Relaxed structures: amorphous B60H20Si20 at 1.892 g/cm³

A learned potential made each cell by melting and quenching, and DFT then relaxed it at 0 K.

A cell of the glass, at a fixed density (69 B, 23 H and 23 Si atoms), relaxed in r2SCAN+rVV10:
115
Lattice="10.7489 0 0 0 10.7489 0 0 0 10.7489" pbc="T T T"
H 9.03 5.655 0.266
B 5.273 7.9 0.256
B 2.7 3.369 0.415
B 5.06 6.091 0.452
Si 6.928 0.121 0.597
Si 9.435 0.47 0.586
B 0.337 1.69 0.589
B 3.315 1.729 0.88
B 6.707 8.785 0.9
B 6.527 5.574 0.963
B 8.178 6.084 0.98
H 1.888 10.303 1.036
Si 9.781 8.917 1.192
B 1.866 0.729 1.284
B 8.081 7.875 1.299
B 0.044 3.207 1.444
B 1.596 4.018 1.497
H 5.759 2.646 1.568
B 4.302 7.214 1.592
Si 2.286 7.046 1.78
B 5.192 8.679 1.78
H 4.577 9.674 2.007
B 3.114 3.057 2.099
H 9.522 0.84 2.317
B 10.554 1.6 2.291
B 7.451 5.232 2.34
B 5.358 5.757 2.29
Si 6.49 1.643 2.42
B 2.926 1.374 2.568
B 8.334 6.718 2.608
B 6.924 8.21 2.64
B 9.949 3.203 2.83
B 1.944 5.277 2.766
Si 0.69 8.578 2.915
B 0.84 3.826 2.95
B 5.331 7.433 2.992
B 1.291 0.937 3.135
Si 8.053 3.438 3.071
Si 3.939 4.557 3.193
B 6.702 6.489 3.345
H 7.266 9.083 3.363
B 2.086 2.525 3.646
Si 4.601 0.902 3.67
B 1.175 6.478 3.714
H 8.929 10.594 3.843
B 0.384 2.387 3.851
B 1.263 10.205 3.945
Si 9.9 6.923 3.964
H 8.114 3.806 4.767
Si 4.68 7.566 4.825
Si 4.066 9.763 4.944
B 9.246 10.242 4.934
H 6.675 2.184 5.116
B 2.824 2.765 5.163
B 4.327 3.836 5.208
B 4.349 1.99 5.314
Si 6.567 6.187 5.331
Si 2.485 6.939 5.287
H 7.352 8.525 5.251
B 9.913 8.621 5.26
B 2.017 9.836 5.339
B 0.145 10.084 5.527
Si 10.381 2.375 5.724
B 8.298 8.999 5.777
B 5.909 2.634 5.906
H 7.201 0.436 6.01
B 5.759 4.495 6.063
Si 8.842 6.271 6.099
B 9.815 0.585 6.218
Si 8.715 3.961 6.299
B 8.2 10.638 6.303
B 2.753 4.202 6.408
B 3.101 1.426 6.5
B 1.946 8.589 6.596
B 3.044 10.307 6.637
B 0.238 8.774 6.696
B 2.042 2.739 6.772
B 2.963 5.773 6.946
B 9.348 8.046 6.857
B 4.716 1.763 7.003
B 4.285 4.596 7.046
H 0.809 2.659 7.068
B 6.882 3.552 7.092
B 2.953 7.399 7.276
B 0.095 10.44 7.293
B 8.234 9.307 7.516
B 3.435 9.011 7.633
B 6.292 1.974 7.659
B 3.571 2.922 7.701
B 9.183 0.024 7.783
B 5.821 4.793 7.832
H 1.008 0.197 7.853
H 7.024 1.085 7.857
B 9.916 9.159 8.085
H 6.176 5.864 8.213
H 7.263 9.032 8.157
H 8.992 0.801 8.672
B 4.913 2.135 8.716
B 4.562 3.89 8.71
B 6.24 3.333 8.754
H 0.707 5.739 8.837
Si 2.142 6.14 8.919
H 2.005 1.33 9.486
H 7.233 7.055 9.601
Si 3.771 9.508 9.562
H 6.937 3.431 9.724
H 0.503 3.805 9.727
H 4.952 8.317 9.844
Si 10.657 8.755 9.867
Si 3.7 4.849 10.18
Si 4.735 0.88 10.346
Si 2.032 8.056 10.314
B 1.885 1.808 10.579
B 0.889 3.302 10.734
B 6.885 7.095 10.734

A cell of the glass, at a fixed density (69 B, 23 H and 23 Si atoms), relaxed in r2SCAN+rVV10:
115
Lattice="10.7489 0 0 0 10.7489 0 0 0 10.7489" pbc="T T T"
B 3.123 10.389 0.029
B 1.989 4.82 0.147
Si 10.254 1.126 0.239
B 6.549 1.465 0.316
B 2.792 6.382 0.278
B 9.773 8.588 0.265
B 4.783 2.135 0.512
B 6.623 10.496 0.575
B 1.728 7.659 0.678
B 0.06 7.196 0.849
Si 1.471 2.168 0.877
B 0.068 5.204 0.853
Si 6.454 5.749 0.915
Si 8.206 2.425 0.958
B 0.645 9.018 0.995
B 4.814 9.793 0.955
Si 8.415 9.827 1.244
B 3.831 0.609 1.376
Si 4.743 4.044 1.363
B 5.525 0.739 1.57
B 1.428 4.032 1.554
B 2.977 5.108 1.729
B 2.946 7.036 1.866
B 9.159 0.775 2.105
H 7.456 8.783 2.148
H 3.201 0.666 2.39
B 10.41 6.411 2.363
Si 4.434 8.302 2.419
H 10.24 0.853 2.643
B 0.201 4.734 2.571
B 1.3 7.285 2.642
B 7.278 6.252 2.669
H 10.184 3.772 2.785
B 8.257 2.034 2.916
B 7.608 7.939 3.04
Si 1.056 9.244 2.977
Si 6.368 1.724 3.074
B 1.825 4.509 3.177
B 8.918 6.751 3.226
B 2.571 6.071 3.262
B 5.985 7.308 3.403
Si 5.532 3.856 3.495
B 0.87 5.918 3.652
Si 9 3.519 3.899
H 10.718 9.701 3.854
H 2.098 3.638 3.974
B 8.092 5.316 3.98
B 6.314 5.608 4.068
Si 3.118 9.491 4.059
H 3.318 6.27 4.174
H 3.631 0.093 4.453
B 8.579 8.127 4.465
B 6.816 8.433 4.524
H 9.309 9.035 4.659
H 6.385 9.538 4.683
B 8.902 6.494 5.055
B 6.003 6.978 5.181
H 10.631 0.413 5.436
B 10.02 3.028 5.532
B 7.284 5.806 5.5
Si 0.146 6.159 5.508
B 0.894 2.752 5.844
B 7.606 7.506 5.785
H 5.027 7.05 5.865
H 7.89 1.906 5.955
B 10.56 1.316 6.212
B 0.305 4.299 6.217
Si 2.165 8.855 6.156
B 8.939 2.14 6.482
B 0.852 7.568 6.846
H 7.735 7.876 6.907
B 1.479 1.731 6.99
B 1.642 3.617 7.083
B 9.489 3.84 7.14
H 2.731 4.112 7.056
Si 8.12 5.237 7.131
H 7.464 9.662 7.329
H 5.292 1.409 7.361
B 9.465 1.015 7.699
H 5.446 9.524 7.703
Si 2.269 10.692 7.704
B 0.419 0.912 8.01
B 0.292 4.437 7.951
H 3.452 6.873 8.121
B 8.823 2.511 8.195
B 0.143 8.323 8.196
Si 8.466 10.208 8.235
B 5.14 1.085 8.502
Si 0.651 6.337 8.546
H 7.732 2.613 8.617
B 0.935 2.76 8.587
B 5.254 10.107 8.733
B 10.027 3.543 8.906
B 0.756 9.807 8.956
B 3.668 0.262 9.111
H 7.621 0.54 9.128
B 10.144 1.822 9.098
Si 8.222 6.241 9.286
Si 4.12 7.511 9.282
B 9.827 9.196 9.269
H 6.243 3.253 9.38
B 4.108 2.069 9.524
B 9.821 7.484 9.489
B 6.475 0.392 9.595
Si 2.553 3.25 9.626
B 5.767 2.22 9.733
B 4.204 9.406 9.912
Si 6.317 7.409 9.997
B 5.916 9.416 10.236
H 3.805 6.236 10.302
B 1.182 6.299 10.44
B 1.7 9.549 10.543
B 0.026 10.014 10.503
Si 9.238 4.374 10.602
B 3.106 1.398 10.747

A cell of the glass, at a fixed density (69 B, 23 H and 23 Si atoms), relaxed in r2SCAN+rVV10:
115
Lattice="10.7489 0 0 0 10.7489 0 0 0 10.7489" pbc="T T T"
Si 2.819 6.426 0.085
B 6.683 7.502 0.083
B 6.703 3.616 0.179
H 9.227 4.468 0.197
Si 2.008 10.391 0.236
H 6.799 8.656 0.38
H 9.634 8.49 0.499
Si 6.893 1.659 0.671
H 1.171 4.235 0.721
Si 4.093 1.73 0.885
B 5.316 4.447 1.004
B 7.596 6.431 1.016
H 0.114 7.031 1.018
Si 4.077 9.417 1.006
B 5.746 6.303 1.1
B 6.958 4.867 1.336
H 0.989 10.656 1.294
B 5.238 0.22 1.578
B 1.253 4.797 1.776
H 8.309 6.901 1.852
B 2.325 6.221 2.006
B 0.584 6.496 1.957
H 8.213 10.05 1.992
H 9.439 4.705 2.434
Si 4.381 3.413 2.55
Si 4.757 7.499 2.484
B 7.472 1.585 2.581
B 10.577 5.147 2.77
B 6.175 0.334 2.939
B 2.657 4.587 2.883
B 7.852 10.708 2.921
Si 7.774 4.606 3.064
H 1.753 8.549 3.067
H 9.896 1.606 3.17
B 1.541 7.381 3.163
B 1.037 3.971 3.338
H 0.848 2.807 3.456
B 2.854 6.259 3.633
B 10.732 6.695 3.606
B 8.857 1.34 3.684
B 7.564 2.807 3.751
B 5.829 2.291 3.858
H 9.79 7.381 3.854
H 9.575 9.572 4.233
H 4.177 0.21 4.366
B 5.314 0.595 4.378
B 0.274 5.174 4.431
B 6.878 10.052 4.352
B 8.707 10.373 4.387
B 1.982 4.841 4.544
Si 5.747 8.378 4.459
H 7.541 7.425 4.704
B 1.35 6.595 4.798
B 3.519 5.931 5.046
Si 7.702 5.923 4.975
B 8.403 2.455 5.249
B 6.777 2.976 5.309
B 9.057 0.942 5.465
B 5.64 1.718 5.667
H 2.835 1.952 5.658
H 9.307 3.271 5.69
Si 9.697 4.913 5.824
B 2.689 4.309 5.945
B 7.862 10.388 5.868
B 6.237 0.147 6.007
H 10.114 0.912 6.016
Si 1.32 9.561 6.076
Si 6.23 4.703 6.254
B 4.268 5.175 6.272
B 4.806 8.34 6.29
B 7.403 1.543 6.425
B 1.37 7.425 6.384
Si 3.971 2.169 6.634
B 3.942 6.876 6.639
B 2.951 8.431 6.958
Si 8.625 8.928 7.001
B 5.368 9.819 6.996
B 10.668 8.3 7.231
B 3.517 4.031 7.319
Si 6.527 8.138 7.625
B 1.902 3.984 7.657
B 2.504 6.956 7.809
Si 0.082 4.842 7.853
B 3.791 5.686 7.886
B 2.334 9.815 7.933
B 0.686 6.814 7.975
B 0.569 9.706 8.107
H 8.801 5.559 8.17
Si 3.5 0.626 8.344
B 6.402 4.974 8.275
H 10.632 10.686 8.276
Si 7.773 2.005 8.457
Si 10.103 2.78 8.692
B 3.024 8.438 8.769
B 7.903 5.459 8.953
B 5.023 5.715 9.02
B 6.57 6.688 8.963
B 0.15 8.194 9.036
Si 5.536 10.124 9.057
Si 1.588 2.606 9.157
B 7.204 3.837 9.292
Si 8.234 9.604 9.282
H 4.727 3.208 9.363
B 1.754 7.375 9.369
B 1.58 9.174 9.429
B 5.435 4.103 9.707
B 7.167 0.477 9.752
B 4.392 8.502 9.828
H 9.292 6.976 9.907
B 2.856 1.359 10.138
B 8.05 6.695 10.106
B 5.189 7.025 10.149
B 9.515 8.262 10.079
B 4.508 5.431 10.633
B 8.118 4.846 10.687

A cell of the glass, at a fixed density (69 B, 23 H and 23 Si atoms), relaxed in r2SCAN+rVV10:
115
Lattice="10.7489 0 0 0 10.7489 0 0 0 10.7489" pbc="T T T"
H 10.677 7.542 0.046
B 9.504 2.177 0.11
B 0.435 2.322 0.198
B 8.533 8.809 0.233
H 7.756 3.983 0.426
B 10.268 3.752 0.453
Si 4.702 4.739 0.506
Si 2.324 4.65 0.799
B 9.757 7.783 0.758
B 7.845 7.353 0.923
B 5.978 9.915 1.312
B 3.25 1.422 1.367
Si 6.634 1.042 1.546
Si 3.743 10.183 1.471
Si 8.934 0.969 1.615
B 7.459 9.003 1.626
B 9.369 9.532 1.573
Si 1.24 1.423 1.765
Si 10.285 4.82 2.13
B 9.271 6.641 2.068
B 2.596 2.909 2.304
B 5.218 3.855 2.267
B 10.583 0.141 2.431
B 4.18 2.36 2.53
B 10.068 8.168 2.453
H 1.689 9.053 2.485
B 1.739 4.76 2.653
B 7.654 7.501 2.68
B 0.55 9.257 2.784
B 5.863 2.344 2.88
Si 4.931 9.096 3.014
B 8.564 9.001 3.116
H 7.646 4.206 3.248
H 3.272 6.772 3.393
B 6.517 3.895 3.504
B 5.272 5.144 3.564
B 2.948 5.653 3.645
Si 5.924 7.056 3.556
B 1.581 2.516 3.703
B 9.083 7.311 3.656
B 0.489 4.086 3.779
B 9.655 0.863 3.896
B 3.284 2.825 3.945
H 0.839 6.495 3.86
B 4.676 1.709 4.083
B 10.159 8.706 4.129
B 0.076 10.317 4.064
B 1.313 5.473 4.258
B 8.955 10.161 4.363
B 6.089 2.561 4.646
B 4.013 4.55 4.565
Si 4.148 10.613 4.585
Si 1.707 0.635 4.695
Si 10.552 2.492 4.874
B 5.68 4.248 5.068
B 9.818 7.412 5.173
H 6.909 1.978 5.279
B 4.45 2.991 5.321
B 2.621 5.275 5.29
H 8.534 9.998 5.592
H 10.613 6.695 5.689
H 3.144 7.962 5.729
Si 6.361 7.575 5.802
Si 8.546 8.313 6.299
H 2.629 5.411 6.467
B 4.38 10.011 6.486
Si 6.318 5.444 6.599
B 3.494 8.507 6.741
H 7.86 2.998 6.847
H 6.858 10.484 6.828
Si 1.946 0.978 6.993
B 10.411 2.882 7
H 9.975 5.38 7.121
B 5.187 8.542 7.094
Si 3.956 2.309 7.184
B 5.878 10.133 7.411
H 9.224 0.564 7.509
B 8.795 3.059 7.586
B 2.934 10.077 7.59
B 4.529 0.448 7.728
B 9.951 4.391 7.774
H 1.281 7.916 7.771
H 1.74 4.269 7.873
H 4.118 6.33 7.926
B 9.644 1.578 7.981
B 2.358 8.356 8.024
B 0.597 1.867 8.081
B 4.039 7.514 8.141
B 0.834 3.686 8.383
Si 7.768 8.083 8.515
Si 7.229 5.695 8.745
B 5.998 8.993 8.775
B 8.626 4.249 8.876
B 5.625 0.017 9.026
H 7.639 1.621 9.143
B 2.696 9.497 9.183
B 8.62 2.395 9.273
Si 4.775 3.277 9.312
B 3.868 10.687 9.365
B 1.386 2.347 9.522
B 10.563 1.305 9.587
B 10.238 4.695 9.589
B 3.071 7.85 9.612
H 10.322 5.871 9.741
H 10.627 0.124 9.804
B 4.843 8 9.85
H 8.469 9.303 9.846
Si 6.247 1.65 10.011
Si 3.212 1.696 10.132
H 2.415 6.997 10.129
B 0.958 3.855 10.259
B 5.308 9.645 10.363
B 8.692 3.667 10.497
B 3.628 9.239 10.498
Si 6.105 6.564 10.658

A cell of the glass, at a fixed density (69 B, 23 H and 23 Si atoms), relaxed in r2SCAN+rVV10:
115
Lattice="10.7489 0 0 0 10.7489 0 0 0 10.7489" pbc="T T T"
Si 0.877 9.418 0.051
H 4.774 9.127 0.159
B 1.384 1.829 0.274
B 8.326 1.773 0.345
B 0.166 0.462 0.418
B 8.929 3.519 0.36
B 3.254 7.046 0.628
B 9.085 0.199 0.798
Si 8.345 9.037 0.842
B 2.344 8.544 1.035
B 4.14 8.544 0.986
Si 5.653 3.913 1.064
B 1.277 3.316 1.267
H 5.697 6.505 1.313
B 10.389 4.17 1.365
Si 10.566 6.19 1.449
Si 5.12 1.46 1.674
B 1.746 6.955 1.677
B 4.688 7.002 1.706
Si 3.207 4.081 1.811
B 3.26 6.027 2.043
B 8.531 1.236 2.084
B 9.026 3.129 2.068
H 3.33 10.61 2.19
B 10.006 0.308 2.291
Si 0.958 1.426 2.263
B 3.325 9.42 2.266
Si 7.452 4.238 2.671
B 7.86 8.299 2.652
B 1.921 8.424 2.715
B 4.869 8.532 2.67
B 0.098 3.304 2.772
Si 8.567 6.409 2.797
B 6.471 9.231 2.844
Si 6.815 0.529 2.912
B 9.778 1.911 3.086
B 2.358 6.854 3.259
Si 9.366 9.498 3.286
B 4.105 6.888 3.375
Si 4.015 2.671 3.462
B 3.312 8.463 3.762
Si 2.343 1.225 4.114
H 2.995 10.648 4.246
H 9.397 1.887 4.379
B 7.051 3.339 4.404
Si 0.596 4.401 4.443
B 1.662 8.031 4.443
B 6.733 1.622 4.574
B 1.748 6.09 4.6
Si 9.294 5.543 4.831
B 4.591 7.67 4.804
B 5.457 2.763 4.893
H 5.779 5.311 4.904
H 5.667 8.076 5.102
Si 0.02 9.175 5.113
B 8.206 2.266 5.353
H 4.823 0.306 5.501
B 6.134 4.322 5.461
B 3.113 8.355 5.536
B 7.994 4.134 5.595
H 7.793 10.348 5.62
B 3.543 6.646 5.722
B 5.591 1.158 5.829
Si 1.037 0.452 5.859
B 7.378 0.697 5.873
B 1.912 7.064 5.914
H 7.708 7.822 6.246
H 3.79 3.875 6.3
H 3.228 9.272 6.29
B 4.92 3.522 6.485
H 4.082 5.94 6.491
B 9.848 6.494 6.455
Si 0.157 3.67 6.646
B 8.887 3.137 6.717
B 10.171 8.137 6.667
B 0.671 7.006 7.032
B 8.57 7.527 7.017
B 8.192 1.526 7.128
B 6.14 4.702 7.246
B 6.482 0.863 7.37
B 5.086 1.916 7.433
B 7.96 4.471 7.4
H 5.848 5.843 7.4
B 10.689 5.514 7.623
Si 0.899 1.68 7.739
H 4.091 1.354 7.796
B 8.833 5.846 7.869
H 6.374 10.525 7.866
H 1.299 9.234 7.969
H 8.734 9.693 7.998
B 0.446 8.392 8.079
Si 9.469 0.457 8.171
B 5.24 3.468 8.181
B 8.249 2.851 8.321
B 9.326 8.624 8.258
B 6.422 2.194 8.606
B 6.875 3.891 8.612
B 7.954 7.397 8.592
H 6.786 7.63 8.604
H 4.353 3.769 8.927
B 0.692 6.746 8.864
B 10.202 5.478 9.211
H 1.771 6.526 9.291
B 10.555 8.273 9.627
B 0.206 1.777 9.7
B 9.271 2.488 9.709
B 8.588 6.228 9.736
B 8.873 7.906 10.018
B 9.515 0.809 10.063
Si 0.044 3.798 10.203
H 3.353 6.57 10.297
Si 7.408 4.706 10.361
B 10.092 6.745 10.371
Si 6.375 1.859 10.571
H 2.488 1.47 10.718

A cell of the glass, at a fixed density (69 B, 23 H and 23 Si atoms), relaxed in r2SCAN+rVV10:
115
Lattice="10.7489 0 0 0 10.7489 0 0 0 10.7489" pbc="T T T"
B 1.847 2.084 0.041
B 3.995 6.259 0.092
H 10.468 3.566 0.328
B 0.906 3.695 0.333
B 4.565 3.336 0.519
Si 1.44 8.441 0.485
H 5.636 2.814 0.595
B 1.194 5.537 0.6
B 10.254 9.984 0.63
B 3.348 2.19 0.956
B 4.469 4.939 0.99
Si 10.273 6.72 0.991
Si 9.074 0.951 1.112
Si 5.657 6.605 1.144
B 8.525 9.795 1.137
H 3.805 1.131 1.288
B 2.866 5.836 1.404
B 1.852 2.779 1.65
B 1.661 4.455 1.805
B 3.407 3.771 1.998
H 8.569 4.772 2.021
H 6.311 3.598 2.278
H 3.85 9.425 2.283
B 1.601 8.149 2.64
Si 0.181 9.793 2.737
B 2.852 6.915 2.766
B 8.362 9.367 2.773
B 9.396 1.618 2.999
Si 0.679 1.813 2.972
B 3.222 8.7 3.098
B 8.306 4.528 3.168
Si 9.348 7.39 3.243
B 6.804 3.806 3.328
Si 6.032 7.075 3.378
B 8.99 0.06 3.517
Si 0.694 4.753 3.595
B 1.372 6.696 3.731
Si 3.503 10.724 3.684
B 7.35 8.479 3.818
Si 5.72 0.829 3.907
B 8.526 2.865 3.872
B 4.166 7.502 3.927
B 0.34 8.081 3.932
B 7.344 10.18 3.941
B 1.587 0.459 4.022
Si 3.792 4.221 4.026
B 9.592 4.364 4.246
B 6.82 5.424 4.2
B 3.111 6.21 4.331
B 8.638 5.782 4.418
B 6.58 2.532 4.556
B 5.706 4.027 4.657
B 3.622 8.926 4.83
B 0.449 8.807 5.436
Si 5.313 9.94 5.447
B 7.935 2.169 5.527
B 9.405 3.119 5.545
Si 1.991 3.871 5.45
B 7.193 9.294 5.491
B 1.229 10.409 5.487
Si 8.408 0.201 5.556
B 3.557 7.393 5.576
B 7.652 5.98 5.808
Si 1.568 6.171 5.817
B 9.178 4.862 5.929
Si 0.428 2.272 6.02
B 6.068 5.183 5.967
B 10.255 10.173 5.98
B 2.141 8.963 6.078
B 6.405 3.276 6.168
Si 8.149 7.839 6.534
H 10 5.36 6.648
B 8.309 3.424 6.798
B 10.076 8.59 6.836
B 0.607 0.507 6.905
H 5.703 2.696 6.942
Si 4.899 6.6 6.855
B 0.962 7.867 6.875
H 3.215 0.405 7.047
B 7.256 4.647 7.041
B 2.207 10.5 7.017
B 10.168 10.179 7.725
H 3.259 3.992 7.769
B 2.025 8.954 7.874
H 3.638 6.418 8.237
Si 6.505 7.645 8.234
H 9.225 10.669 8.267
B 0.3 8.744 8.396
B 1.061 10.377 8.403
B 7.981 3.803 8.468
H 2.935 8.556 8.533
H 1.089 2.836 8.583
H 0.761 5.446 8.793
H 7.33 2.881 8.913
B 3.082 4.146 8.944
H 8.882 4.344 9.05
Si 6.38 5.063 8.957
H 9.323 6.756 9.092
H 3.956 1.834 9.24
B 3.299 5.822 9.303
B 1.739 3.243 9.507
H 8.205 9.518 9.501
B 1.616 5.143 9.57
H 7.423 0.439 9.933
B 3.391 2.622 9.936
B 4.514 4.674 9.938
B 10.431 8.451 10.048
B 9.161 7.213 10.193
Si 7.241 6.976 10.304
Si 1.07 0.178 10.367
B 8.824 8.968 10.469
B 2.312 6.598 10.563
B 7.423 10.169 10.574
H 9.002 1.901 10.726
H 6.348 9.647 10.701
